Relaxed structures: P63/mmc NiAs(10-11) on C2/m As2Te3(201)

7 cells of NiAs(10-11) on 3 of As2Te3(201), with [10-1-2] along [010]; the film is strained by +2.4% and +2.4% in the plane and −2.0% along its normal. The learned potential PET-MAD placed the film on the substrate, for up to three pairs of terminations. DFT then relaxed up to 6 Å on each side of the interface, with the rest of the substrate held and the rest of the film rigid, and the same atoms of each slab alone.

The interface (118 As, 70 Ni and 72 Te atoms), relaxed in r2SCAN+rVV10:
260
Lattice="-12.0649 0 0 -6.0325 -12.8839 0 0 0 48" pbc="T T F"
Te -14.069 -12.171 6.924
Te -10.047 -12.171 6.924
Te -6.025 -12.171 6.924
Te -16.081 -8.785 7.482
Te -12.059 -8.785 7.482
Te -8.037 -8.785 7.482
Te -14.081 -5.152 8.182
Te -10.06 -5.152 8.182
Te -6.038 -5.152 8.182
As -12.053 -1.547 8.227
As -8.032 -1.547 8.227
As -4.01 -1.547 8.227
As -16.088 -11.185 8.767
As -12.067 -11.185 8.767
As -8.045 -11.185 8.767
As -14.078 -8.048 9.363
As -10.057 -8.048 9.363
As -6.035 -8.048 9.363
As -12.061 -4.759 9.964
As -8.04 -4.759 9.964
As -4.018 -4.759 9.964
Te -10.043 -1.137 9.97
Te -6.021 -1.137 9.97
Te -2 -1.137 9.97
Te -14.07 -10.426 10.658
Te -10.048 -10.426 10.658
Te -6.026 -10.426 10.658
Te -12.059 -7.056 11.251
Te -8.038 -7.056 11.251
Te -4.016 -7.056 11.251
Te -10.054 -3.829 12.571
Te -6.032 -3.829 12.571
Te -2.011 -3.829 12.571
Te -12.065 -0.462 13.214
Te -8.043 -0.462 13.214
Te -4.022 -0.462 13.214
As -14.076 -6.161 13.809
As -10.054 -6.161 13.809
As -6.032 -6.161 13.809
Te -16.087 -9.829 13.955
Te -12.065 -9.829 13.955
Te -8.043 -9.829 13.955
As -12.065 -2.903 14.492
As -8.043 -2.903 14.492
As -4.022 -2.903 14.492
As -16.087 -12.614 15.063
As -12.065 -12.614 15.063
As -8.043 -12.614 15.063
Te -12.065 -5.688 15.6
Te -8.043 -5.688 15.6
Te -4.022 -5.688 15.6
As -14.076 -9.356 15.745
As -10.054 -9.356 15.745
As -6.032 -9.356 15.745
Te -10.054 -2.171 16.341
Te -6.032 -2.171 16.341
Te -2.011 -2.171 16.341
Te -14.076 -11.688 16.984
Te -10.054 -11.688 16.984
Te -6.032 -11.688 16.984
Te -12.065 -8.456 18.252
Te -8.043 -8.456 18.252
Te -4.022 -8.456 18.252
Te -14.076 -5.089 18.894
Te -10.054 -5.089 18.894
Te -6.032 -5.089 18.894
As -16.087 -10.788 19.49
As -12.065 -10.788 19.49
As -8.043 -10.788 19.49
Te -12.065 -1.572 19.636
Te -8.043 -1.572 19.636
Te -4.022 -1.572 19.636
As -14.076 -7.53 20.172
As -10.054 -7.53 20.172
As -6.032 -7.53 20.172
As -12.065 -4.357 20.744
As -8.043 -4.357 20.744
As -4.022 -4.357 20.744
Te -14.076 -10.315 21.281
Te -10.054 -10.315 21.281
Te -6.032 -10.315 21.281
As -10.054 -1.099 21.426
As -6.032 -1.099 21.426
As -2.011 -1.099 21.426
Te -12.065 -6.798 22.022
Te -8.043 -6.798 22.022
Te -4.022 -6.798 22.022
Te -10.054 -3.431 22.665
Te -6.032 -3.431 22.665
Te -2.011 -3.431 22.665
Te -12.085 -0.21 23.755
Te -8.048 -0.276 23.945
Te -4.068 -0.339 24.084
Te -11.954 -9.62 24.172
Te -16.01 -9.655 24.335
Te -8.053 -9.722 24.334
As -11.878 -2.611 24.638
Te -10.33 -5.887 25.205
Te -6.1 -6.072 25.252
As -11.973 -11.999 25.457
As -8.062 -2.475 25.517
Te -14.217 -5.889 25.568
As -16.168 -12.143 25.772
As -8.248 -12.05 25.802
As -5.945 -8.763 25.958
As -10.04 -8.553 25.955
As -14.097 -8.49 26.036
As -4.325 -2.961 25.957
As -4.286 -5.27 27.034
Te -10.246 -1.858 26.962
As -8.914 -5.021 27.355
Te -2.393 -2.03 27.445
Te -10.082 -11.081 27.518
Te -6.261 -1.982 27.47
Te -5.992 -11.286 27.638
Te -14.338 -11.776 27.891
Te -3.919 -8.269 27.944
Te -8.061 -7.54 27.876
Te -11.958 -7.709 28.122
As -11.828 -4.963 28.176
Ni -16.016 -10.39 29.187
Ni -4.018 -6.18 29.248
Ni -9.751 -0.522 29.289
Ni -9.919 -4.536 29.393
Ni -9.851 -8.157 29.602
Ni -3.568 -2.398 29.708
Ni -9.675 -11.703 29.88
As -7.447 -11.791 30.241
As -13.939 -6.181 30.305
As -1.408 -2.559 30.325
As -7.762 -4.364 30.375
As -13.972 -9.932 30.467
As -7.685 -8.064 30.545
Ni -12.204 -4.563 30.498
Ni -6.134 -2.542 30.484
As -7.773 -0.699 30.493
Ni -12.287 -8.072 30.6
As -4.5 -4.331 30.609
As -10.358 -2.507 30.582
Ni -12.242 -11.713 30.689
Ni -6.035 -9.864 30.703
Ni -6.135 -6.085 30.742
As -4.623 -7.949 30.831
Ni -12.018 -0.786 30.758
As -4.65 -0.67 30.774
As -16.606 -11.813 30.868
As -10.709 -9.918 30.893
As -10.565 -6.288 30.855
Ni -8.411 -10.062 31.724
Ni -2.387 -0.67 31.69
Ni -14.463 -8.007 31.848
Ni -2.285 -4.239 31.828
Ni -8.362 -6.174 31.893
Ni -14.349 -11.763 32.02
Ni -8.251 -2.558 31.95
As -12.121 -4.353 32.911
As -6.077 -2.538 32.944
As -12.142 -11.732 33.042
As -6.187 -9.904 33.028
As -12.212 -8.042 32.973
Ni -10.565 -2.46 33.05
As -12.292 -0.706 33.043
As -6.167 -6.175 33.058
Ni -4.51 -4.402 33.094
Ni -16.575 -11.718 33.206
Ni -10.517 -9.877 33.23
Ni -4.518 -7.968 33.221
Ni -10.518 -6.256 33.217
Ni -4.491 -0.707 33.182
As -8.889 -11.769 33.327
As -14.957 -9.857 33.348
As -8.877 -8.104 33.335
As -14.899 -6.144 33.298
As -2.846 -2.499 33.338
As -8.934 -4.367 33.358
As -8.93 -0.722 33.385
Ni -12.735 -6.152 34.433
Ni -6.702 -11.735 34.497
Ni -12.738 -9.875 34.468
Ni -6.697 -8.054 34.491
Ni -6.662 -4.331 34.511
Ni -12.705 -2.555 34.493
Ni -6.685 -0.71 34.482
As -16.539 -11.726 35.565
As -10.507 -9.885 35.565
As -4.474 -8.044 35.565
As -10.507 -6.204 35.565
As -4.474 -4.363 35.565
As -10.507 -2.523 35.565
As -4.474 -0.682 35.565
Ni -8.869 -11.726 35.765
Ni -14.901 -9.886 35.765
Ni -8.869 -8.045 35.765
Ni -14.901 -6.205 35.765
Ni -8.869 -4.364 35.765
Ni -2.836 -2.524 35.765
Ni -8.869 -0.683 35.765
As -13.261 -11.727 35.962
As -7.229 -9.887 35.962
As -13.261 -8.046 35.962
As -7.229 -6.206 35.962
As -13.261 -4.365 35.962
As -7.229 -2.525 35.962
As -1.196 -0.684 35.962
Ni -11.055 -11.725 36.989
Ni -5.023 -9.884 36.989
Ni -11.055 -8.044 36.989
Ni -5.023 -6.203 36.989
Ni -11.055 -4.363 36.989
Ni -5.023 -2.522 36.989
Ni -11.055 -0.681 36.989
As -8.871 -11.729 38.221
As -14.903 -9.889 38.221
As -8.871 -8.048 38.221
As -14.903 -6.208 38.221
As -8.871 -4.367 38.221
As -2.838 -2.526 38.221
As -8.871 -0.686 38.221
Ni -13.214 -11.724 38.351
Ni -7.181 -9.884 38.351
Ni -13.214 -8.043 38.351
Ni -7.181 -6.203 38.351
Ni -13.214 -4.362 38.351
Ni -7.181 -2.521 38.351
Ni -1.149 -0.681 38.351
As -5.522 -11.726 38.454
As -11.554 -9.886 38.454
As -5.522 -8.045 38.454
As -11.554 -6.205 38.454
As -5.522 -4.364 38.454
As -11.554 -2.523 38.454
As -5.522 -0.683 38.454
Ni -15.421 -11.729 39.676
Ni -9.389 -9.889 39.676
Ni -15.421 -8.048 39.676
Ni -9.389 -6.207 39.676
Ni -3.356 -4.367 39.676
Ni -9.389 -2.526 39.676
Ni -3.356 -0.686 39.676
Ni -5.651 -11.738 40.704
Ni -11.683 -9.898 40.704
Ni -5.651 -8.057 40.704
Ni -11.683 -6.216 40.704
Ni -5.651 -4.376 40.704
Ni -11.683 -2.535 40.704
Ni -5.651 -0.695 40.704
As -13.136 -11.738 40.756
As -7.104 -9.898 40.756
As -13.136 -8.057 40.756
As -7.104 -6.216 40.756
As -13.136 -4.376 40.756
As -7.104 -2.535 40.756
As -1.071 -0.695 40.756
As -10.194 -11.734 41.114
As -16.227 -9.893 41.114
As -10.194 -8.053 41.114
As -4.162 -6.212 41.114
As -10.194 -4.372 41.114
As -4.162 -2.531 41.114
As -10.194 -0.691 41.114

The strained slab of P63/mmc NiAs(10-11) alone (70 As and 70 Ni atoms), relaxed in r2SCAN+rVV10:
140
Lattice="-12.0649 0 0 -6.0325 -12.8839 0 0 0 25.6" pbc="T T F"
As -16.874 -11.736 7.373
As -10.76 -9.899 7.438
As -10.817 -6.215 7.411
As -4.757 -4.361 7.446
As -4.793 -0.687 7.389
As -4.738 -8.065 7.462
As -10.759 -2.524 7.461
As -7.791 -11.733 7.602
As -13.839 -9.892 7.617
As -7.798 -8.039 7.618
As -13.806 -6.204 7.61
As -7.787 -4.373 7.617
As -1.776 -2.525 7.623
As -7.796 -0.671 7.607
Ni -12.334 -11.704 7.869
Ni -6.306 -9.874 7.883
Ni -12.335 -8.065 7.884
Ni -6.286 -6.206 7.907
Ni -12.327 -4.343 7.899
Ni -6.312 -2.518 7.881
Ni -12.34 -0.699 7.872
Ni -10.031 -11.764 8.64
Ni -16.047 -9.942 8.62
Ni -10.018 -8.041 8.626
Ni -3.954 -6.208 8.606
Ni -9.999 -4.396 8.609
Ni -3.992 -2.503 8.626
Ni -10.032 -0.649 8.64
Ni -14.296 -11.744 9.278
Ni -8.297 -9.906 9.25
Ni -14.323 -8.06 9.26
Ni -8.285 -6.218 9.264
Ni -2.26 -4.37 9.26
Ni -8.299 -2.525 9.253
Ni -2.241 -0.686 9.272
As -12.073 -11.731 10.171
As -6.063 -9.895 10.177
As -12.092 -8.051 10.179
As -6.068 -6.208 10.197
As -12.101 -4.369 10.19
As -6.065 -2.524 10.176
As -12.08 -0.684 10.173
Ni -4.472 -8.051 10.447
Ni -16.512 -11.726 10.49
Ni -10.489 -9.885 10.47
Ni -10.491 -6.207 10.472
Ni -4.467 -4.374 10.457
Ni -10.499 -2.541 10.455
Ni -4.45 -0.698 10.485
As -8.831 -11.737 10.671
As -14.865 -9.898 10.668
As -8.827 -8.06 10.665
As -14.871 -6.217 10.665
As -8.833 -4.373 10.663
As -2.798 -2.533 10.667
As -8.833 -0.695 10.671
Ni -6.639 -11.729 11.73
Ni -12.667 -9.892 11.733
Ni -6.634 -8.054 11.742
Ni -12.672 -6.21 11.735
Ni -6.637 -4.359 11.739
Ni -12.667 -2.517 11.738
Ni -6.638 -0.68 11.73
As -16.523 -11.725 12.838
As -10.491 -9.884 12.838
As -4.458 -8.043 12.838
As -10.491 -6.203 12.838
As -4.458 -4.362 12.838
As -10.491 -2.522 12.838
As -4.458 -0.681 12.838
Ni -8.853 -11.726 13.038
Ni -14.885 -9.885 13.038
Ni -8.853 -8.044 13.038
Ni -14.885 -6.204 13.038
Ni -8.853 -4.363 13.038
Ni -2.82 -2.523 13.038
Ni -8.853 -0.682 13.038
As -13.245 -11.726 13.235
As -7.213 -9.886 13.235
As -13.245 -8.045 13.235
As -7.213 -6.205 13.235
As -13.245 -4.364 13.235
As -7.213 -2.523 13.235
As -1.18 -0.683 13.235
Ni -11.039 -11.724 14.262
Ni -5.007 -9.883 14.262
Ni -11.039 -8.043 14.262
Ni -5.007 -6.202 14.262
Ni -11.039 -4.362 14.262
Ni -5.007 -2.521 14.262
Ni -11.039 -0.68 14.262
As -8.855 -11.728 15.494
As -14.887 -9.888 15.494
As -8.855 -8.047 15.494
As -14.887 -6.207 15.494
As -8.855 -4.366 15.494
As -2.823 -2.526 15.494
As -8.855 -0.685 15.494
Ni -13.198 -11.723 15.624
Ni -7.166 -9.883 15.624
Ni -13.198 -8.042 15.624
Ni -7.166 -6.202 15.624
Ni -13.198 -4.361 15.624
Ni -7.166 -2.52 15.624
Ni -1.133 -0.68 15.624
As -5.506 -11.725 15.728
As -11.538 -9.885 15.728
As -5.506 -8.044 15.728
As -11.538 -6.203 15.728
As -5.506 -4.363 15.728
As -11.539 -2.522 15.728
As -5.506 -0.682 15.728
Ni -15.405 -11.728 16.949
Ni -9.373 -9.888 16.949
Ni -15.405 -8.047 16.949
Ni -9.373 -6.206 16.949
Ni -3.34 -4.366 16.949
Ni -9.373 -2.525 16.949
Ni -3.34 -0.685 16.949
As -13.12 -11.737 18.029
Ni -5.635 -11.737 17.977
Ni -11.667 -9.897 17.977
As -7.088 -9.896 18.029
As -13.12 -8.056 18.029
Ni -5.635 -8.056 17.977
Ni -11.667 -6.215 17.977
As -7.088 -6.215 18.029
As -13.12 -4.375 18.029
Ni -5.635 -4.375 17.977
Ni -11.667 -2.534 17.977
As -7.088 -2.534 18.029
Ni -5.635 -0.694 17.977
As -1.056 -0.694 18.029
As -10.178 -11.733 18.387
As -16.211 -9.893 18.387
As -10.178 -8.052 18.387
As -4.146 -6.211 18.387
As -10.178 -4.371 18.387
As -4.146 -2.53 18.387
As -10.178 -0.69 18.387

The interface (118 As, 70 Ni and 72 Te atoms), relaxed in r2SCAN+rVV10:
260
Lattice="-12.0649 0 0 -6.0325 -12.8839 0 0 0 48" pbc="T T F"
Te -14.069 -12.171 6.747
Te -10.047 -12.171 6.747
Te -6.025 -12.171 6.747
Te -16.081 -8.785 7.305
Te -12.059 -8.785 7.305
Te -8.037 -8.785 7.305
Te -14.081 -5.152 8.005
Te -10.06 -5.152 8.005
Te -6.038 -5.152 8.005
As -12.053 -1.547 8.05
As -8.032 -1.547 8.05
As -4.01 -1.547 8.05
As -16.088 -11.185 8.59
As -12.067 -11.185 8.59
As -8.045 -11.185 8.59
As -14.078 -8.048 9.185
As -10.057 -8.048 9.185
As -6.035 -8.048 9.185
As -12.061 -4.759 9.787
As -8.04 -4.759 9.787
As -4.018 -4.759 9.787
Te -10.043 -1.137 9.793
Te -6.021 -1.137 9.793
Te -2 -1.137 9.793
Te -14.07 -10.426 10.481
Te -10.048 -10.426 10.481
Te -6.026 -10.426 10.481
Te -12.059 -7.056 11.074
Te -8.038 -7.056 11.074
Te -4.016 -7.056 11.074
Te -10.054 -3.829 12.394
Te -6.032 -3.829 12.394
Te -2.011 -3.829 12.394
Te -12.065 -0.462 13.036
Te -8.043 -0.462 13.036
Te -4.022 -0.462 13.036
As -14.076 -6.161 13.632
As -10.054 -6.161 13.632
As -6.032 -6.161 13.632
Te -16.087 -9.829 13.777
Te -12.065 -9.829 13.777
Te -8.043 -9.829 13.777
As -12.065 -2.903 14.314
As -8.043 -2.903 14.314
As -4.022 -2.903 14.314
As -16.087 -12.614 14.886
As -12.065 -12.614 14.886
As -8.043 -12.614 14.886
Te -12.065 -5.688 15.423
Te -8.043 -5.688 15.423
Te -4.022 -5.688 15.423
As -14.076 -9.356 15.568
As -10.054 -9.356 15.568
As -6.032 -9.356 15.568
Te -10.054 -2.171 16.164
Te -6.032 -2.171 16.164
Te -2.011 -2.171 16.164
Te -14.076 -11.688 16.807
Te -10.054 -11.688 16.807
Te -6.032 -11.688 16.807
Te -12.065 -8.456 18.075
Te -8.043 -8.456 18.075
Te -4.022 -8.456 18.075
Te -14.076 -5.089 18.717
Te -10.054 -5.089 18.717
Te -6.032 -5.089 18.717
As -16.087 -10.788 19.313
As -12.065 -10.788 19.313
As -8.043 -10.788 19.313
Te -12.065 -1.572 19.458
Te -8.043 -1.572 19.458
Te -4.022 -1.572 19.458
As -14.076 -7.53 19.995
As -10.054 -7.53 19.995
As -6.032 -7.53 19.995
As -12.065 -4.357 20.567
As -8.043 -4.357 20.567
As -4.022 -4.357 20.567
Te -14.076 -10.315 21.104
Te -10.054 -10.315 21.104
Te -6.032 -10.315 21.104
As -10.054 -1.099 21.249
As -6.032 -1.099 21.249
As -2.011 -1.099 21.249
Te -12.065 -6.798 21.845
Te -8.043 -6.798 21.845
Te -4.022 -6.798 21.845
Te -10.054 -3.431 22.488
Te -6.032 -3.431 22.488
Te -2.011 -3.431 22.488
Te -12.042 -0.262 23.744
Te -4.018 -0.224 23.745
Te -8.002 -0.234 23.758
Te -16.157 -9.799 24.231
Te -12.081 -9.762 24.252
Te -8.035 -9.755 24.319
Te -14.027 -6.111 24.846
As -12.046 -2.552 25.036
As -8.033 -2.539 25.047
Te -9.993 -6.227 25.07
Te -6.152 -6.083 25.07
As -4.038 -2.51 25.098
As -12.116 -12.166 25.618
As -8.036 -12.232 25.648
As -16.082 -12.182 25.679
As -6.02 -9.065 25.989
As -14.027 -8.948 26.037
As -10.048 -9.049 26.259
As -3.996 -5.37 26.528
As -12.098 -5.675 26.678
Te -10.037 -2.04 26.837
Te -1.991 -2.034 26.844
As -8.116 -5.754 26.917
Te -6.057 -2.008 26.88
Te -10.008 -11.509 27.535
Te -6.016 -11.404 27.459
Te -14.079 -11.275 27.469
Te -12.164 -8.005 27.916
Te -3.893 -7.587 27.951
Te -8.074 -8.201 28.117
As -4.777 -4.896 30.04
As -16.759 -12.372 30.117
As -10.726 -6.584 30.101
As -11.149 -3.06 30.136
As -4.742 -1.246 30.058
As -10.972 -10.338 30.209
As -5.003 -8.697 30.296
As -7.584 -3.031 30.339
Ni -9.364 -12.168 30.412
Ni -9.235 -8.45 30.424
Ni -3.305 -6.865 30.39
As -13.916 -4.966 30.442
As -13.947 -12.447 30.55
Ni -15.352 -10.477 30.528
Ni -9.313 -4.537 30.519
Ni -3.253 -3.095 30.53
Ni -9.313 -1.539 30.53
As -1.879 -1.179 30.454
As -7.835 -10.423 30.56
As -13.845 -8.674 30.592
As -7.841 -6.429 30.587
Ni -11.642 -12.31 31.51
Ni -5.579 -6.68 31.533
Ni -5.598 -10.595 31.6
Ni -11.564 -8.488 31.608
Ni -11.642 -4.964 31.567
Ni -5.553 -3.037 31.556
Ni -11.641 -1.165 31.557
As -9.394 -12.265 32.707
As -9.363 -8.569 32.73
As -3.313 -6.74 32.688
As -15.436 -10.419 32.792
As -9.423 -4.889 32.769
As -3.397 -3.061 32.786
Ni -7.788 -3.035 32.817
As -9.425 -1.213 32.775
Ni -13.792 -12.275 32.927
Ni -7.746 -10.389 32.936
Ni -7.727 -6.709 32.943
Ni -13.811 -4.854 32.873
Ni -1.76 -1.245 32.874
As -12.093 -10.435 33.001
Ni -13.754 -8.632 32.957
As -6.067 -8.578 33.023
As -6.083 -4.878 33.032
As -12.119 -3.058 33.004
As -6.107 -1.221 33.034
As -6.176 -12.304 33.101
As -12.189 -6.725 33.09
Ni -15.984 -12.261 34.242
Ni -9.951 -10.425 34.203
Ni -15.978 -8.554 34.219
Ni -9.948 -6.744 34.214
Ni -3.908 -4.923 34.224
Ni -9.935 -3.059 34.249
Ni -3.918 -1.206 34.232
As -13.765 -12.26 35.3
As -7.733 -10.419 35.3
As -13.765 -8.579 35.3
As -7.733 -6.738 35.3
As -13.765 -4.898 35.3
As -7.733 -3.057 35.3
As -1.7 -1.217 35.3
Ni -6.095 -12.261 35.499
Ni -12.127 -10.42 35.499
Ni -6.095 -8.58 35.499
Ni -12.127 -6.739 35.499
Ni -6.095 -4.899 35.499
Ni -12.127 -3.058 35.499
Ni -6.095 -1.218 35.499
As -10.487 -12.262 35.697
As -16.52 -10.421 35.697
As -10.487 -8.581 35.697
As -4.455 -6.74 35.697
As -10.487 -4.899 35.697
As -4.455 -3.059 35.697
As -10.487 -1.218 35.697
Ni -8.269 -12.261 36.794
Ni -14.301 -10.421 36.794
Ni -8.269 -8.58 36.794
Ni -14.301 -6.74 36.794
Ni -8.269 -4.899 36.794
Ni -2.236 -3.059 36.794
Ni -8.269 -1.218 36.794
As -6.075 -12.26 37.918
As -12.107 -10.419 37.918
As -6.075 -8.579 37.918
As -12.107 -6.738 37.918
As -6.075 -4.898 37.918
As -12.107 -3.057 37.918
As -6.075 -1.217 37.918
Ni -10.45 -12.258 38.088
Ni -16.482 -10.418 38.088
Ni -10.45 -8.577 38.088
Ni -4.417 -6.736 38.088
Ni -10.45 -4.896 38.088
Ni -4.417 -3.055 38.088
Ni -10.45 -1.215 38.088
As -14.782 -12.261 38.214
As -8.749 -10.421 38.214
As -14.782 -8.58 38.214
As -8.749 -6.74 38.214
As -2.717 -4.899 38.214
As -8.749 -3.058 38.214
As -2.717 -1.218 38.214
Ni -12.66 -12.258 39.405
Ni -6.627 -10.418 39.405
Ni -12.66 -8.577 39.405
Ni -6.627 -6.737 39.405
Ni -12.66 -4.896 39.405
Ni -6.627 -3.056 39.405
Ni -0.595 -1.215 39.405
Ni -14.887 -12.264 40.534
As -10.376 -12.262 40.466
As -16.409 -10.422 40.466
Ni -8.855 -10.423 40.534
Ni -14.887 -8.583 40.534
As -10.377 -8.581 40.466
Ni -8.855 -6.742 40.534
As -4.344 -6.74 40.466
As -10.377 -4.9 40.466
Ni -2.822 -4.902 40.534
Ni -8.855 -3.061 40.534
As -4.344 -3.059 40.466
As -10.377 -1.219 40.466
Ni -2.822 -1.221 40.534
As -7.468 -12.263 41.042
As -13.5 -10.422 41.042
As -7.468 -8.582 41.042
As -13.5 -6.741 41.042
As -7.468 -4.901 41.042
As -1.435 -3.06 41.042
As -7.468 -1.22 41.042
Ni -17.344 -12.262 41.313
Ni -11.311 -10.422 41.313
Ni -5.279 -8.581 41.313
Ni -11.311 -6.741 41.313
Ni -5.279 -4.9 41.313
Ni -11.311 -3.059 41.313
Ni -5.279 -1.219 41.313

The strained slab of P63/mmc NiAs(10-11) alone (70 As and 70 Ni atoms), relaxed in r2SCAN+rVV10:
140
Lattice="-12.0649 0 0 -6.0325 -12.8839 0 0 0 25.6" pbc="T T F"
As -16.643 -12.432 7.176
As -10.677 -10.355 7.233
As -4.636 -8.657 7.227
As -10.612 -6.588 7.174
As -4.619 -4.929 7.24
As -4.62 -1.194 7.24
As -11.075 -3.063 7.289
As -7.481 -3.067 7.452
As -13.898 -12.485 7.595
As -7.818 -10.319 7.586
As -13.854 -8.693 7.587
As -7.869 -6.528 7.592
As -13.858 -4.952 7.589
As -1.793 -1.178 7.589
Ni -9.228 -12.184 7.7
Ni -15.286 -10.577 7.676
Ni -9.253 -8.442 7.679
Ni -3.199 -6.826 7.696
Ni -9.237 -4.519 7.693
Ni -3.173 -3.064 7.685
Ni -9.232 -1.611 7.692
Ni -11.563 -12.292 8.676
Ni -5.542 -10.367 8.67
Ni -11.577 -8.62 8.668
Ni -5.525 -6.704 8.681
Ni -11.578 -4.987 8.662
Ni -5.471 -3.058 8.716
Ni -11.572 -1.141 8.666
As -9.411 -12.258 9.93
As -15.443 -10.413 9.913
As -9.415 -8.58 9.914
As -3.372 -6.731 9.928
As -9.42 -4.898 9.916
Ni -7.784 -3.052 9.892
As -3.328 -3.052 9.931
As -9.414 -1.212 9.914
Ni -13.78 -12.279 9.998
Ni -7.735 -10.409 10.005
Ni -13.766 -8.59 10.006
Ni -7.751 -6.717 9.995
Ni -13.759 -4.887 10.011
Ni -1.694 -1.21 10.01
As -6.077 -12.228 10.136
As -12.11 -10.444 10.123
As -6.079 -8.553 10.125
As -12.119 -6.771 10.145
As -6.084 -4.891 10.146
As -12.08 -3.058 10.109
As -6.084 -1.227 10.144
Ni -15.963 -12.251 11.363
Ni -9.928 -10.416 11.366
Ni -15.96 -8.575 11.364
Ni -9.93 -6.74 11.365
Ni -3.881 -4.894 11.375
Ni -9.901 -3.054 11.388
Ni -3.882 -1.218 11.376
As -13.742 -12.257 12.414
As -7.71 -10.416 12.414
As -13.742 -8.576 12.414
As -7.71 -6.735 12.414
As -13.742 -4.894 12.414
As -7.71 -3.054 12.414
As -1.677 -1.213 12.414
Ni -6.072 -12.258 12.614
Ni -12.104 -10.417 12.614
Ni -6.072 -8.576 12.614
Ni -12.104 -6.736 12.614
Ni -6.072 -4.895 12.614
Ni -12.104 -3.055 12.614
Ni -6.072 -1.214 12.614
As -10.464 -12.258 12.812
As -16.497 -10.418 12.812
As -10.464 -8.577 12.812
As -4.431 -6.737 12.812
As -10.464 -4.896 12.812
As -4.431 -3.056 12.812
As -10.464 -1.215 12.812
Ni -8.245 -12.258 13.909
Ni -14.278 -10.417 13.909
Ni -8.245 -8.577 13.909
Ni -14.278 -6.736 13.909
Ni -8.245 -4.896 13.909
Ni -2.213 -3.055 13.909
Ni -8.245 -1.215 13.909
As -6.052 -12.257 15.033
As -12.084 -10.416 15.033
As -6.052 -8.575 15.033
As -12.084 -6.735 15.033
As -6.052 -4.894 15.033
As -12.084 -3.054 15.033
As -6.052 -1.213 15.033
Ni -10.426 -12.255 15.203
Ni -16.459 -10.414 15.203
Ni -10.426 -8.574 15.203
Ni -4.394 -6.733 15.203
Ni -10.426 -4.893 15.203
Ni -4.394 -3.052 15.203
Ni -10.426 -1.211 15.203
As -14.759 -12.258 15.329
As -8.726 -10.417 15.329
As -14.759 -8.577 15.329
As -8.726 -6.736 15.329
As -2.694 -4.896 15.329
As -8.726 -3.055 15.329
As -2.694 -1.215 15.329
Ni -12.636 -12.255 16.52
Ni -6.604 -10.415 16.52
Ni -12.636 -8.574 16.52
Ni -6.604 -6.733 16.52
Ni -12.636 -4.893 16.52
Ni -6.604 -3.052 16.52
Ni -0.572 -1.212 16.52
Ni -14.864 -12.261 17.649
As -10.353 -12.259 17.581
As -16.386 -10.418 17.581
Ni -8.832 -10.42 17.649
Ni -14.864 -8.579 17.649
As -10.353 -8.578 17.581
Ni -8.832 -6.739 17.649
As -4.321 -6.737 17.581
As -10.353 -4.896 17.581
Ni -2.799 -4.898 17.649
Ni -8.832 -3.058 17.649
As -4.321 -3.056 17.581
As -10.353 -1.215 17.581
Ni -2.799 -1.217 17.649
As -7.445 -12.26 18.157
As -13.477 -10.419 18.157
As -7.445 -8.579 18.157
As -13.477 -6.738 18.157
As -7.445 -4.897 18.157
As -13.477 -3.057 18.157
As -7.445 -1.216 18.157
Ni -17.32 -12.259 18.428
Ni -11.288 -10.418 18.428
Ni -5.255 -8.578 18.428
Ni -11.288 -6.737 18.428
Ni -5.255 -4.897 18.428
Ni -11.288 -3.056 18.428
Ni -5.255 -1.216 18.428
